Relaxed crystal structures

MgIrGa (I212121), relaxed in r2SCAN:
{"group": "I2_12_12_1", "cell": {"a": 5.092, "b": 5.59, "c": 6.72}, "sites": [["Mg", "4c", 0, 0.25, 0.109], ["Ir", "4a", 0.5313, 0, 0.25], ["Ga", "4b", 0.25, 0.773, 0]]}

Ir4ZnGa3 (P4/mmm), relaxed in r2SCAN:
{"group": "P4/mmm", "cell": {"a": 4.261, "c": 6.034}, "sites": [["Ir", "4i", 0, 0.5, 0.2526], ["Zn", "1a", 0, 0, 0], ["Ga", "1b", 0, 0, 0.5], ["Ga", "1c", 0.5, 0.5, 0], ["Ga", "1d", 0.5, 0.5, 0.5]]}

Tb2Ir3Ga (R-3m), relaxed in r2SCAN:
{"group": "R-3m", "cell": {"a": 5.557, "c": 12.001}, "sites": [["Tb", "6c", 0, 0, 0.3735], ["Ir", "9d", 0.5, 0, 0.5], ["Ga", "3a", 0, 0, 0]]}

LaIr2GaSi (P4/nmm), relaxed in r2SCAN:
{"group": "P4/nmm", "origin": 2, "cell": {"a": 4.181, "c": 10.367}, "sites": [["La", "2c", 0.25, 0.25, 0.2513], ["Ir", "2a", 0.75, 0.25, 0], ["Ir", "2c", 0.25, 0.25, 0.6452], ["Ga", "2b", 0.75, 0.25, 0.5], ["Si", "2c", 0.25, 0.25, 0.879]]}
